Relaxed point defects in BPS2Se (P-1)

Each is one defect in a periodic cell, named by the atoms that it adds and removes. Nearby atoms may have rearranged, and its site needn't be the most stable one. Unless it was free, the lattice is the bulk crystal's, which may come from another functional.

One S vacancy (B10P10S19Se10, charge +2), loosely relaxed in r2SCAN+rVV10:
49
Lattice="5.8806 -3.2728 6.9763 8.6272 5.0146 -0.0276 -6.0689 6.6182 6.9942" pbc="T T T"
P 5.741 3.357 0.94
B 3.056 1.574 1.114
Se 1.911 3.223 1.684
S 4.813 5.067 1.724
S 2.153 0.06 1.823
S -1.194 1.622 1.806
S 4.802 1.735 1.84
Se 7.816 3.315 1.762
Se 3.63 3.425 5.142
Se 9.484 3.418 5.134
S 6.77 5.004 5.143
S 3.851 -0.02 5.161
S 0.756 1.613 5.17
Se -2.151 3.376 5.173
S 0.896 4.961 5.2
S 3.537 6.595 5.19
S 6.559 1.655 5.359
B 2.67 5.076 5.927
B 8.549 5.09 5.895
B 5.469 0.281 5.981
P -0.093 3.328 6.024
P 11.517 3.336 6.008
P 5.675 3.446 5.969
B -3.152 4.98 5.996
P 2.684 8.31 6.03
P 5.951 -0.608 7.603
B 5.878 3.883 7.821
P 8.612 5.111 7.839
B 11.551 3.319 7.949
P -3.109 4.95 7.94
P 2.656 5.054 7.874
B -0.062 3.307 7.967
B 2.716 8.287 7.971
S 7.492 3.523 8.633
S 1.71 3.42 8.708
Se 10.651 5.001 8.733
S 1.828 6.762 8.71
S 7.719 6.786 8.67
S 4.485 8.348 8.72
Se -1.055 4.913 8.787
Se 4.679 4.85 8.934
Se 6.509 5.107 12.145
S 3.592 3.24 12.217
S 3.709 6.582 12.248
S 9.598 6.636 12.176
S 6.328 8.248 12.189
Se 0.608 4.961 12.589
B 5.504 6.708 12.965
P 2.854 4.933 13.133

One S vacancy (B10P10S19Se10, charge -2), loosely relaxed in r2SCAN+rVV10:
49
Lattice="5.8806 -3.2728 6.9763 8.6272 5.0146 -0.0276 -6.0689 6.6182 6.9942" pbc="T T T"
P 5.67 3.436 0.898
B 2.902 1.635 0.964
S -0.948 1.45 1.444
S 4.832 5.193 1.646
S 2.1 0.087 1.73
S 4.686 1.793 1.696
Se 1.897 3.229 1.706
Se 7.725 3.287 1.799
S 4.046 -0.084 5.118
S 0.724 1.578 5.217
Se -2.154 3.364 5.188
Se 3.688 3.444 5.17
Se 9.553 3.469 5.155
S 0.867 4.906 5.241
S 3.493 6.584 5.208
S 6.578 1.66 5.318
S 6.799 4.953 5.403
B 5.759 0.079 6.027
P 11.626 3.361 5.951
B -3.159 4.989 5.968
B 2.645 5.039 5.952
P 2.654 8.318 6.02
P -0.102 3.27 6.076
B 8.623 5.069 6.117
P 5.703 3.346 6.172
B 11.763 3.366 7.901
P -3.148 4.978 7.907
P 2.649 5.078 7.888
P 5.62 0.129 7.967
B -0.079 3.246 8.009
B 2.655 8.307 7.958
B 5.676 3.506 8.075
P 8.853 4.945 8.053
Se 2.466 0.205 8.495
S 1.684 3.461 8.734
S 1.746 6.796 8.658
S 4.43 8.393 8.696
Se -1.108 4.881 8.774
Se 4.646 5.037 8.82
S 7.881 6.686 8.769
S 6.989 3.032 9.018
Se 0.697 5.116 12.089
S 6.342 8.225 12.094
S 3.575 3.243 12.196
Se 6.478 5.091 12.156
S 3.727 6.598 12.199
S 9.575 6.641 12.173
B 5.501 6.744 12.923
P 2.704 4.976 13.005

One S vacancy (B10P10S19Se10, charge +1, atomic moments summing to 0.6 μB), loosely relaxed in r2SCAN+rVV10:
49
Lattice="5.8806 -3.2728 6.9763 8.6272 5.0146 -0.0276 -6.0689 6.6182 6.9942" pbc="T T T"
P 5.697 3.344 0.912
B 2.923 1.612 1.017
S 2.076 0.075 1.748
S 4.819 5.067 1.699
S -1.146 1.608 1.752
S 4.68 1.741 1.759
Se 1.899 3.251 1.813
Se 7.756 3.281 1.781
Se 9.523 3.42 5.133
S 3.955 -0.062 5.204
S 0.766 1.601 5.192
Se -2.143 3.395 5.166
Se 3.664 3.38 5.19
S 0.921 4.94 5.229
S 6.775 4.978 5.207
S 3.555 6.572 5.227
S 6.606 1.61 5.341
B 8.571 5.069 5.914
B 5.687 0.067 5.993
P -0.096 3.314 6.034
P 11.576 3.332 5.998
P 5.718 3.364 6.004
B -3.172 4.998 5.976
B 2.7 5.041 5.954
P 2.679 8.297 6.033
B 5.91 3.828 7.848
B 11.604 3.3 7.942
P -3.14 4.97 7.916
P 2.668 5.035 7.897
P 8.641 5.096 7.857
P 5.731 -0.04 7.959
B -0.078 3.306 7.976
B 2.706 8.282 7.973
S 1.696 3.408 8.716
S 7.534 3.503 8.661
Se 10.688 4.986 8.736
S 1.835 6.749 8.72
S 7.73 6.773 8.685
S 4.473 8.363 8.717
Se -1.084 4.921 8.775
Se 4.701 4.818 8.944
S 3.552 3.268 12.223
Se 0.653 5.079 12.172
Se 6.495 5.064 12.17
S 3.724 6.596 12.203
S 9.57 6.631 12.176
S 6.356 8.223 12.185
B 5.495 6.699 12.942
P 2.706 4.994 13.045

One S vacancy (B10P10S19Se10, charge -3, atomic moments summing to 0.5 μB), loosely relaxed in r2SCAN+rVV10:
49
Lattice="5.8806 -3.2728 6.9763 8.6272 5.0146 -0.0276 -6.0689 6.6182 6.9942" pbc="T T T"
P 5.685 3.436 0.895
B 2.914 1.643 0.968
S -0.97 1.438 1.461
S 4.818 5.178 1.627
S 2.114 0.095 1.721
S 4.704 1.788 1.688
Se 1.905 3.242 1.716
Se 7.737 3.283 1.799
Se 9.608 3.499 5.075
S 4.076 -0.056 5.157
S 0.802 1.644 5.153
Se -2.14 3.37 5.181
Se 3.766 3.499 5.188
S 6.872 4.967 5.208
S 3.498 6.588 5.219
S 0.87 4.926 5.285
S 6.605 1.694 5.419
P 11.644 3.37 5.942
B -3.143 4.996 5.951
B 2.658 5.034 5.967
B 8.615 5.13 5.963
P 2.652 8.324 6.005
B 5.776 0.113 6.09
P -0.068 3.264 6.064
P 5.746 3.379 6.312
B 11.747 3.357 7.895
P 8.764 4.879 7.892
P -3.148 4.976 7.889
P 2.656 5.079 7.898
B 2.648 8.303 7.943
P 5.613 0.13 8.026
B -0.082 3.191 7.996
B 5.577 3.407 8.171
Se 2.362 0.161 8.472
S 1.721 6.8 8.633
S 1.676 3.45 8.734
S 7.857 6.623 8.712
S 4.436 8.375 8.655
Se -1.113 4.834 8.762
Se 4.648 5.078 8.802
S 6.719 2.895 9.356
Se 0.709 5.148 12.121
Se 6.479 5.108 12.127
S 6.375 8.228 12.104
S 3.584 3.258 12.181
S 3.735 6.621 12.219
S 9.584 6.65 12.164
B 5.52 6.751 12.924
P 2.718 4.986 13.012

One Se vacancy (B10P10S20Se9, charge +2), loosely relaxed in r2SCAN+rVV10:
49
Lattice="5.8806 -3.2728 6.9763 8.6272 5.0146 -0.0276 -6.0689 6.6182 6.9942" pbc="T T T"
B 3.352 1.286 0.892
P 5.781 3.378 0.924
S 2.198 0.122 1.732
Se 7.832 3.343 1.767
S 4.823 4.991 1.814
S 4.723 1.799 1.892
S 6.689 1.726 5.108
Se 3.674 3.414 5.129
Se 9.476 3.45 5.097
S 0.755 1.576 5.241
Se -2.155 3.352 5.172
S 0.911 4.897 5.175
S 6.74 5.027 5.207
S 3.523 6.57 5.203
S 3.874 0.034 5.661
B 2.659 5.042 5.947
B 6.225 0.239 6.005
P -0.099 3.304 6.047
P 5.723 3.42 5.994
B -3.16 4.969 5.97
B 8.504 5.076 5.958
P 2.697 8.297 6.03
P 11.416 3.279 6.117
P 5.055 0.241 7.496
B 5.713 3.365 7.93
P -3.113 4.921 7.918
P 2.681 5.025 7.89
P 8.495 5.018 7.904
B -0.067 3.272 7.991
B 2.715 8.288 7.972
B 11.478 3.276 8.061
S 4.716 -1.483 8.539
S 4.754 1.867 8.664
S 1.694 3.406 8.741
S 7.475 3.369 8.679
Se 4.753 5.001 8.734
S 1.827 6.764 8.696
S 7.68 6.761 8.71
S 4.474 8.381 8.743
Se -1.067 4.896 8.783
Se 10.51 4.905 8.848
Se 6.519 5.109 12.149
S 3.642 3.209 12.222
S 3.773 6.635 12.202
S 9.59 6.639 12.173
S 6.362 8.303 12.244
Se 0.751 5.075 12.31
B 5.538 6.724 12.946
P 2.864 4.98 13.003

One Se vacancy (B10P10S20Se9, charge -2), loosely relaxed in r2SCAN+rVV10:
49
Lattice="5.8806 -3.2728 6.9763 8.6272 5.0146 -0.0276 -6.0689 6.6182 6.9942" pbc="T T T"
P 5.932 3.414 0.86
B 3.273 1.728 1.131
Se 8.04 3.386 1.609
S 4.931 5.06 1.646
S -1.184 1.81 1.792
S 4.99 1.851 1.801
S 2.078 1.158 2.163
Se -2.18 3.4 5.132
Se 3.653 3.363 5.096
Se 9.554 3.441 5.116
S 3.48 6.492 5.129
S 4.036 -0.05 5.214
S 0.876 4.848 5.183
S 6.727 4.91 5.164
S 0.713 1.554 5.283
S 6.593 1.596 5.305
B 2.645 4.968 5.914
B 8.479 5.017 5.936
P 5.687 3.322 6.025
P 11.614 3.396 6.003
P 2.677 8.245 5.952
B 5.738 0.069 6.125
P -0.181 3.275 6.054
B -3.173 4.972 6.094
B 11.629 3.372 7.939
P 2.635 4.98 7.862
P 8.479 4.973 7.875
B 2.738 8.187 7.898
B -0.171 3.28 7.983
B 5.631 3.295 7.971
P -3.36 4.95 8.028
P 5.889 0.134 8.054
S 4.52 8.028 8.434
S 4.69 1.82 8.592
S 1.733 6.707 8.583
S 1.608 3.387 8.705
S 7.433 3.357 8.684
Se 10.538 4.945 8.719
S 7.634 6.714 8.677
Se -1.24 4.829 8.787
Se 4.656 4.904 8.793
Se 6.514 5.109 12.051
S 9.602 6.575 12.14
S 6.396 8.297 12.149
S 3.801 6.617 12.208
S 3.572 3.264 12.344
Se 0.753 5.07 12.367
B 5.585 6.746 12.895
P 2.825 5.048 13.182

One Se vacancy (B10P10S20Se9, charge +1, atomic moments summing to 0.5 μB), loosely relaxed in r2SCAN+rVV10:
49
Lattice="5.8806 -3.2728 6.9763 8.6272 5.0146 -0.0276 -6.0689 6.6182 6.9942" pbc="T T T"
B 3.183 1.438 0.957
P 5.749 3.333 0.965
S 2.139 0.155 1.742
Se 7.829 3.333 1.759
S 4.835 4.994 1.841
S 4.768 1.746 1.85
S 6.701 1.718 5.098
Se 3.689 3.412 5.118
Se 9.483 3.447 5.116
S 0.753 1.584 5.238
Se -2.167 3.351 5.194
S 0.913 4.897 5.178
S 6.745 5.03 5.212
S 3.517 6.571 5.204
S 3.84 0.027 5.658
B 2.666 5.036 5.943
B 6.289 0.23 6.007
P -0.111 3.31 6.047
P 5.735 3.411 5.985
B -3.142 5.003 5.969
B 8.514 5.077 5.958
P 2.689 8.301 6.039
P 11.428 3.268 6.131
P 5.069 0.213 7.457
B 5.73 3.354 7.92
P -3.131 4.988 7.921
P 2.692 5.027 7.885
P 8.507 5.024 7.905
B -0.075 3.291 7.987
B 2.73 8.287 7.979
B 11.479 3.268 8.071
S 4.728 -1.493 8.526
S 4.787 1.842 8.639
S 1.693 3.409 8.725
S 7.493 3.364 8.671
Se 4.766 4.985 8.72
S 1.849 6.753 8.701
S 7.685 6.766 8.705
S 4.494 8.38 8.712
Se -1.075 4.913 8.783
Se 10.52 4.912 8.856
S 3.582 3.216 12.104
Se 0.777 5.095 12.249
Se 6.509 5.101 12.171
S 3.778 6.595 12.224
S 9.59 6.633 12.181
S 6.36 8.287 12.272
B 5.525 6.713 12.984
P 2.861 4.945 13.068

One Se vacancy (B10P10S20Se9, charge -1, atomic moments summing to 0.5 μB), loosely relaxed in r2SCAN+rVV10:
49
Lattice="5.8806 -3.2728 6.9763 8.6272 5.0146 -0.0276 -6.0689 6.6182 6.9942" pbc="T T T"
B 3.177 1.455 0.926
P 5.726 3.4 0.93
S 2.122 0.187 1.715
Se 7.811 3.338 1.731
S 4.863 5.123 1.704
S -1.135 1.792 1.797
S 4.719 1.85 1.862
S 4.014 -0.059 5.232
S 0.738 1.564 5.232
Se -2.19 3.352 5.204
Se 3.662 3.404 5.158
Se 9.539 3.427 5.167
S 0.893 4.887 5.178
S 6.748 4.921 5.181
S 3.5 6.556 5.207
S 6.575 1.601 5.276
B 2.65 5.02 5.949
B 8.503 5.043 5.942
P -0.125 3.291 6.032
P 5.718 3.332 6.047
P 11.601 3.386 6.04
B -3.171 5.016 5.951
P 2.664 8.29 6.024
B 5.739 0.068 6.097
P -3.154 5.019 7.903
P 2.677 5.034 7.889
P 8.523 5.021 7.884
P 5.954 0.083 8.024
B -0.098 3.294 7.97
B 5.706 3.324 7.989
B 11.644 3.388 7.973
B 2.697 8.292 7.962
S 4.829 1.815 8.657
S 1.661 3.428 8.723
S 7.493 3.414 8.72
Se 4.732 4.995 8.731
Se 10.594 5.011 8.712
S 1.819 6.766 8.694
S 7.676 6.768 8.682
S 4.473 8.397 8.679
Se -1.095 4.928 8.754
S 3.518 3.239 12.082
Se 0.694 5.071 12.245
Se 6.477 5.08 12.174
S 3.743 6.611 12.216
S 9.557 6.619 12.161
S 6.366 8.258 12.223
B 5.5 6.726 12.957
P 2.766 4.981 13.057

One Se vacancy (B10P10S20Se9, charge -3, atomic moments summing to 0.5 μB), loosely relaxed in r2SCAN+rVV10:
49
Lattice="5.8806 -3.2728 6.9763 8.6272 5.0146 -0.0276 -6.0689 6.6182 6.9942" pbc="T T T"
P 5.909 3.387 0.881
B 3.222 1.799 1.225
Se 8.049 3.418 1.555
S 4.931 5.051 1.676
S -1.181 1.803 1.823
S 5.003 1.819 1.808
S 2.078 1.368 2.438
Se -2.159 3.303 5.083
Se 3.665 3.348 5.095
S 3.487 6.476 5.112
S 4.039 -0.089 5.24
Se 9.54 3.398 5.176
S 0.882 4.817 5.155
S 6.739 4.874 5.166
S 0.744 1.511 5.341
S 6.59 1.557 5.339
B -3.102 4.966 5.914
B 2.645 4.958 5.895
P 2.685 8.25 5.905
P -0.178 3.245 6.032
P 5.694 3.297 6.041
P 11.616 3.361 6.028
B 8.473 4.988 5.969
B 5.737 0.035 6.177
P 2.636 5.009 7.838
P -3.331 5.079 7.84
B 2.769 8.241 7.849
P 8.467 4.972 7.905
B -0.185 3.313 7.957
B 5.622 3.306 7.985
B 11.636 3.349 7.963
P 5.889 0.144 8.099
S 4.554 8.174 8.389
S 4.653 1.84 8.591
S 1.775 6.757 8.556
S 1.588 3.437 8.702
S 7.413 3.369 8.731
Se -1.241 4.902 8.698
Se 10.538 4.94 8.722
Se 4.669 4.967 8.734
S 7.635 6.743 8.676
S 9.62 6.532 12.031
S 3.535 3.22 12.093
Se 6.49 5.072 12.077
S 6.365 8.259 12.154
S 3.78 6.53 12.252
Se 0.745 5.021 12.478
B 5.549 6.713 12.917
P 2.811 4.984 13.336

One B vacancy (B9P10S20Se10, charge -3), loosely relaxed in r2SCAN+rVV10:
49
Lattice="5.8806 -3.2728 6.9763 8.6272 5.0146 -0.0276 -6.0689 6.6182 6.9942" pbc="T T T"
P 5.731 3.386 0.903
B 2.948 1.638 1.016
S 4.732 1.76 1.724
S 4.857 5.114 1.71
S 2.105 0.121 1.786
S -1.139 1.734 1.774
Se 1.952 3.25 1.836
Se 7.769 3.322 1.757
S 0.688 1.606 5.221
Se 3.761 3.332 5.197
Se 9.561 3.456 5.16
S 0.778 4.884 5.201
S 6.772 4.882 5.176
S 3.483 6.677 5.217
S 4.007 -0.009 5.256
S 6.743 1.557 5.319
Se -2.331 3.253 5.349
B 8.51 5.079 5.929
B 5.8 0.073 5.987
P 5.703 3.274 6.013
P -0.17 3.384 6.015
P 11.61 3.387 6.021
B -3.21 5.001 5.997
P 2.734 8.297 6.007
P 2.705 4.997 7.546
P 5.782 0.066 7.928
P -3.146 4.991 7.942
P 8.533 5.059 7.867
B 2.675 8.274 7.948
B -0.06 3.278 7.954
B 5.779 3.348 7.953
B 11.606 3.374 7.96
S 4.946 1.793 8.72
S 7.566 3.432 8.693
S 1.653 3.462 8.716
Se 10.613 5.019 8.715
S 1.907 6.739 8.685
S 7.673 6.764 8.672
S 4.437 8.424 8.749
Se -1.087 4.909 8.779
Se 4.712 4.881 8.762
Se 0.675 5.035 12.197
Se 6.513 5.132 12.154
S 3.722 6.597 12.222
S 6.351 8.26 12.191
S 3.626 3.248 12.278
S 9.525 6.79 12.27
B 5.507 6.722 12.936
P 2.74 4.963 13.046

One B vacancy (B9P10S20Se10, charge -2, atomic moments summing to 0.7 μB), loosely relaxed in r2SCAN+rVV10:
49
Lattice="5.8806 -3.2728 6.9763 8.6272 5.0146 -0.0276 -6.0689 6.6182 6.9942" pbc="T T T"
P 5.723 3.374 0.92
B 2.944 1.636 1.018
S 4.717 1.756 1.749
S 4.861 5.105 1.729
S 2.096 0.109 1.767
S -1.136 1.728 1.768
Se 1.945 3.254 1.824
Se 7.758 3.28 1.788
S 0.688 1.605 5.233
Se 9.545 3.449 5.189
S 6.758 4.894 5.199
S 3.992 -0.02 5.252
S 6.693 1.559 5.273
Se -2.288 3.305 5.264
Se 3.715 3.38 5.315
S 3.52 6.637 5.343
S 0.859 4.912 5.375
B 8.504 5.078 5.947
B 5.775 0.074 5.988
P 5.721 3.272 6.027
P -0.177 3.364 6.034
P 11.602 3.381 6.035
B -3.194 5.007 5.991
P 2.739 8.323 6.009
P 2.703 5.004 7.383
P 5.771 0.072 7.93
P -3.136 4.983 7.938
P 8.536 5.055 7.89
B 2.673 8.274 7.938
B -0.068 3.279 7.962
B 5.777 3.348 7.962
B 11.603 3.367 7.973
S 1.877 6.693 8.543
S 1.704 3.466 8.572
Se 4.684 4.922 8.636
S 4.939 1.797 8.739
S 7.55 3.44 8.722
Se 10.611 5.006 8.738
S 7.706 6.77 8.711
S 4.444 8.407 8.72
Se -1.078 4.916 8.78
Se 0.673 5.048 12.197
Se 6.526 5.129 12.15
S 3.73 6.602 12.231
S 9.549 6.768 12.228
S 6.355 8.259 12.212
S 3.612 3.259 12.264
B 5.513 6.717 12.949
P 2.734 4.975 13.048

One P vacancy (B10P9S20Se10, charge -3), loosely relaxed in r2SCAN+rVV10:
49
Lattice="5.8806 -3.2728 6.9763 8.6272 5.0146 -0.0276 -6.0689 6.6182 6.9942" pbc="T T T"
P 5.788 3.454 0.835
B 3.059 1.783 1.122
Se 7.896 3.452 1.569
S 5.057 5.244 1.643
S 4.934 1.792 1.671
S 2.197 0.203 1.788
Se 2.01 3.216 1.871
S 3.953 -0.173 5.008
Se 9.335 3.359 5.089
S 0.602 1.477 5.185
Se -2.174 3.333 5.245
S 0.913 4.856 5.224
S 3.515 6.502 5.199
Se 3.635 3.289 5.33
S 6.619 4.723 5.347
S 6.424 1.334 5.834
P 11.45 3.329 5.784
P -0.098 3.25 6.048
B -3.14 5.021 5.959
B 2.666 4.977 6.004
B 8.396 4.977 5.994
P 2.7 8.268 5.976
B 5.407 -0.309 6.255
P 5.608 3.163 6.405
B 11.732 3.449 7.676
S 4.937 -1.16 7.887
P 8.575 4.987 7.927
P -3.144 5.052 7.906
P 2.704 5.09 7.94
B 2.725 8.332 7.915
B -0.041 3.28 7.984
B 5.586 3.352 8.338
Se 10.761 5.111 8.489
S 1.787 6.84 8.645
Se -1.066 4.916 8.723
S 7.76 6.771 8.722
S 4.487 8.417 8.664
S 1.699 3.469 8.78
Se 4.732 5.22 8.77
S 7.517 3.474 8.855
S 4.914 1.939 9.144
S 6.271 8.219 12.001
Se 6.505 5.065 12.121
S 9.608 6.585 12.106
S 3.566 3.283 12.198
Se 0.707 5.022 12.202
S 3.723 6.568 12.186
B 5.494 6.727 12.87
P 2.719 5.003 13.139

One P vacancy (B10P9S20Se10, charge -2, atomic moments summing to 0.7 μB), loosely relaxed in r2SCAN+rVV10:
49
Lattice="5.8806 -3.2728 6.9763 8.6272 5.0146 -0.0276 -6.0689 6.6182 6.9942" pbc="T T T"
P 5.754 3.458 0.838
B 2.928 1.765 1.052
Se 7.836 3.404 1.642
S 5.091 5.273 1.638
S 4.774 1.852 1.7
S 2.135 0.164 1.765
Se 2.034 3.317 1.915
S 3.919 -0.182 4.949
Se 9.318 3.349 5.091
S 0.602 1.499 5.17
Se -2.174 3.355 5.236
S 6.625 4.746 5.344
S 0.946 4.864 5.253
S 3.54 6.5 5.257
Se 3.642 3.268 5.414
S 6.431 1.328 5.758
P 11.44 3.321 5.755
B -3.173 5.016 5.964
B 8.414 4.993 5.977
P 2.688 8.257 6.014
P -0.098 3.264 6.051
B 2.688 4.979 6.055
B 5.393 -0.303 6.157
P 5.662 3.17 6.388
B 11.757 3.462 7.642
S 4.968 -1.154 7.802
P -3.152 5.04 7.903
P 8.609 5.034 7.907
B -0.056 3.291 7.99
P 2.717 5.075 7.989
B 2.709 8.319 7.951
B 5.72 3.325 8.325
Se 10.793 5.135 8.459
Se -1.068 4.949 8.712
S 1.807 6.825 8.714
S 7.749 6.779 8.718
S 4.477 8.43 8.693
S 1.681 3.463 8.797
Se 4.746 5.126 8.844
S 7.597 3.508 8.863
S 5.127 1.854 9.145
S 6.262 8.2 11.996
Se 0.682 5.025 12.088
S 9.575 6.584 12.133
S 3.558 3.282 12.229
Se 6.491 5.037 12.168
S 3.707 6.57 12.177
B 5.479 6.714 12.873
P 2.663 5.002 13.07

One interstitial S atom (B10P10S21Se10, charge -2), loosely relaxed in r2SCAN+rVV10:
51
Lattice="5.8806 -3.2728 6.9763 8.6272 5.0146 -0.0276 -6.0689 6.6182 6.9942" pbc="T T T"
B 2.868 1.606 1.056
P 5.656 3.41 1.058
S -1.194 1.666 1.685
S 2.045 0.053 1.761
S 4.63 1.778 1.823
Se 1.821 3.134 1.917
Se 7.743 3.283 1.882
S 4.826 5.127 1.881
S 6.397 1.58 5.035
Se 3.634 3.481 5.029
S 0.947 5.013 4.965
Se -2.17 3.469 5.119
Se 9.474 3.57 5.095
S 6.694 4.959 5.228
S 3.889 -0.071 5.271
S 0.68 1.639 5.274
S 3.565 6.678 5.277
Se 0.459 8.23 5.672
B 5.68 0.077 5.947
P -0.081 3.478 5.943
B 2.647 5.105 5.874
P 5.651 3.318 5.986
B -3.222 5.023 5.987
B 8.426 5.146 6.049
P 11.465 3.343 6.053
P 2.67 8.325 6.161
S 7.756 2.81 7.824
P 2.887 5.021 7.792
P 5.695 0.034 7.896
B 5.927 3.134 7.911
B 0.012 3.541 7.852
P -3.1 4.989 7.926
B 11.499 3.36 7.996
P 8.395 4.987 8.039
B 2.745 8.288 8.086
S 7.72 7.115 8.484
S 1.746 3.485 8.594
Se -0.995 5.187 8.624
S 4.877 1.744 8.687
Se 10.568 5.033 8.694
S 1.974 6.707 8.747
S 4.537 8.383 8.771
Se 5.367 4.839 8.96
S 7.447 4.768 9.98
S 3.475 3.309 12.219
Se 0.611 5.063 12.181
S 6.275 8.222 12.25
S 3.661 6.659 12.333
S 9.482 6.687 12.251
P 2.643 5.017 13.091
B 5.427 6.746 13.093

One interstitial S atom (B10P10S21Se10, charge -1, atomic moments summing to 0.6 μB), loosely relaxed in r2SCAN+rVV10:
51
Lattice="5.8806 -3.2728 6.9763 8.6272 5.0146 -0.0276 -6.0689 6.6182 6.9942" pbc="T T T"
B 2.881 1.615 1.048
P 5.668 3.415 1.037
S -1.188 1.685 1.71
S 2.052 0.072 1.766
S 4.644 1.787 1.814
S 4.829 5.138 1.847
Se 1.833 3.157 1.893
Se 7.756 3.292 1.865
Se 3.629 3.46 5.024
S 6.476 1.561 5.07
S 0.954 4.999 5.078
S 3.907 -0.066 5.248
Se -2.154 3.454 5.156
Se 9.449 3.536 5.173
S 6.697 4.958 5.215
S 0.688 1.628 5.283
S 3.589 6.652 5.287
Se 0.507 8.287 5.583
B 5.693 0.059 5.941
P 5.651 3.299 5.918
B 2.695 5.085 5.9
P -0.082 3.441 5.99
B -3.198 5.03 5.991
P 11.486 3.359 6.051
B 8.426 5.143 6.053
P 2.693 8.324 6.144
B 5.794 3.159 7.839
P 2.843 5.02 7.833
P 5.7 0.032 7.888
B 0.001 3.521 7.906
P -3.103 5.009 7.931
S 7.658 2.873 7.979
B 11.522 3.375 7.987
P 8.417 5.092 8.046
B 2.762 8.302 8.069
S 7.731 7.084 8.599
S 4.835 1.741 8.66
S 1.748 3.472 8.657
Se 5.024 4.878 8.745
Se 10.591 5.056 8.681
Se -1.004 5.162 8.66
S 1.988 6.717 8.756
S 4.541 8.407 8.779
S 7.478 4.585 9.878
S 3.508 3.305 12.218
Se 0.628 5.044 12.175
S 9.514 6.672 12.238
S 6.285 8.247 12.236
S 3.685 6.644 12.304
P 2.664 5.012 13.08
B 5.442 6.767 13.074

One interstitial S atom (B10P10S21Se10, charge -3, atomic moments summing to 0.6 μB), relaxed in r2SCAN+rVV10:
51
Lattice="5.8806 -3.2728 6.9763 8.6272 5.0146 -0.0276 -6.0689 6.6182 6.9942" pbc="T T T"
B 2.86 1.601 1.044
P 5.62 3.403 0.979
S 2.062 0.044 1.75
S -1.209 1.679 1.713
Se 7.753 3.268 1.697
S 4.607 1.801 1.831
Se 1.814 3.123 1.93
S 4.854 5.108 1.926
S 1.01 5.035 4.964
S 6.413 1.554 5.077
Se 3.664 3.416 5.069
Se -2.096 3.496 5.127
Se 9.464 3.587 5.151
S 3.866 -0.065 5.317
S 0.693 1.63 5.325
S 6.719 4.936 5.251
S 3.791 6.559 5.281
Se 0.154 8.238 5.643
B 2.729 5.094 5.848
B 5.662 0.059 5.976
P 5.677 3.297 6.016
P -0.022 3.507 5.96
B -3.18 5.052 5.955
P 2.76 8.24 6
P 11.461 3.324 6.075
B 8.424 5.148 6.123
P 2.943 5.022 7.768
P 5.686 0.04 7.924
S 7.769 2.81 7.921
B 5.942 3.142 7.945
B 0.038 3.564 7.87
P -3.069 5.001 7.893
B 2.812 8.271 7.924
B 11.481 3.347 8.024
P 8.361 4.999 8.119
S 7.743 7.154 8.526
S 1.772 3.528 8.603
Se -0.965 5.233 8.596
S 4.877 1.756 8.715
Se 10.548 5.017 8.731
S 2.021 6.723 8.659
S 4.556 8.413 8.739
Se 5.34 4.86 8.945
S 7.378 4.842 10.09
S 3.458 3.343 12.16
Se 0.53 5 12.249
S 9.596 6.611 12.171
S 6.189 8.201 12.227
S 3.427 6.78 12.387
B 5.247 6.733 13.018
P 2.601 5.022 13.076

One interstitial Se atom (B10P10S20Se11, charge -2), loosely relaxed in r2SCAN+rVV10:
51
Lattice="5.8806 -3.2728 6.9763 8.6272 5.0146 -0.0276 -6.0689 6.6182 6.9942" pbc="T T T"
B 2.896 1.614 1.075
P 5.687 3.418 1.088
S -1.156 1.666 1.676
S 2.075 0.062 1.783
S 4.655 1.785 1.849
Se 1.848 3.149 1.921
Se 7.771 3.275 1.925
S 4.853 5.144 1.89
S 0.976 5.03 4.942
S 6.428 1.582 5.028
Se 3.665 3.497 5.025
Se -2.141 3.483 5.123
Se 9.523 3.555 5.074
S 0.712 1.644 5.246
S 6.731 4.957 5.205
S 3.934 -0.092 5.258
S 3.64 6.68 5.348
Se 0.494 8.188 5.789
B 5.72 0.075 5.94
P -0.048 3.483 5.935
B 2.662 5.114 5.871
P 5.683 3.322 5.977
P 11.509 3.325 6.043
B -3.185 5.022 6.023
B 8.473 5.14 6.013
P 2.726 8.317 6.23
S 7.772 2.809 7.809
B 0.034 3.535 7.85
P 2.89 5.006 7.788
P 5.729 0.036 7.888
B 5.94 3.143 7.905
B 11.54 3.361 7.986
P -3.065 4.994 7.961
P 8.436 4.977 7.988
B 2.797 8.281 8.15
S 7.715 7.096 8.408
S 1.761 3.468 8.6
Se -0.96 5.178 8.648
S 4.904 1.744 8.682
Se 10.612 5.042 8.655
S 2.021 6.692 8.792
S 4.588 8.389 8.834
Se 5.306 4.825 8.96
Se 7.462 4.763 10.108
S 3.508 3.304 12.244
Se 0.661 5.067 12.175
S 9.509 6.689 12.313
S 6.326 8.196 12.26
S 3.712 6.648 12.351
P 2.68 5.016 13.11
B 5.471 6.736 13.123

One interstitial Se atom (B10P10S20Se11, charge -1, atomic moments summing to 0.6 μB), loosely relaxed in r2SCAN+rVV10:
51
Lattice="5.8806 -3.2728 6.9763 8.6272 5.0146 -0.0276 -6.0689 6.6182 6.9942" pbc="T T T"
B 2.913 1.624 1.063
P 5.702 3.421 1.06
S -1.156 1.681 1.702
S 2.087 0.08 1.784
S 4.676 1.789 1.828
Se 1.863 3.169 1.901
Se 7.786 3.296 1.901
S 4.855 5.147 1.855
Se 3.655 3.475 5.021
S 6.496 1.574 5.068
Se 9.505 3.536 5.136
S 0.976 5.008 5.063
S 3.944 -0.067 5.24
S 0.718 1.641 5.24
Se -2.133 3.463 5.156
S 6.731 4.961 5.199
S 3.655 6.652 5.366
Se 0.539 8.255 5.678
B 5.726 0.068 5.941
P 5.675 3.314 5.921
B 2.705 5.088 5.911
P -0.056 3.442 5.979
P 11.529 3.355 6.042
B -3.168 5.031 6.017
B 8.479 5.146 6.009
P 2.746 8.322 6.207
B 5.833 3.166 7.843
P 2.857 5.01 7.839
P 5.734 0.032 7.887
S 7.704 2.872 7.926
B 0.022 3.499 7.897
B 11.554 3.374 7.981
P -3.071 5.008 7.958
P 8.462 5.078 7.987
B 2.799 8.298 8.127
S 7.743 7.047 8.561
S 4.88 1.743 8.662
S 1.76 3.461 8.658
Se -0.97 5.138 8.68
Se 10.625 5.059 8.658
Se 5.067 4.845 8.816
S 2.012 6.709 8.783
S 4.58 8.411 8.826
Se 7.461 4.516 10.033
S 3.539 3.305 12.243
Se 0.668 5.057 12.179
S 6.332 8.233 12.247
S 3.728 6.642 12.315
S 9.538 6.673 12.28
P 2.696 5.016 13.096
B 5.479 6.767 13.095
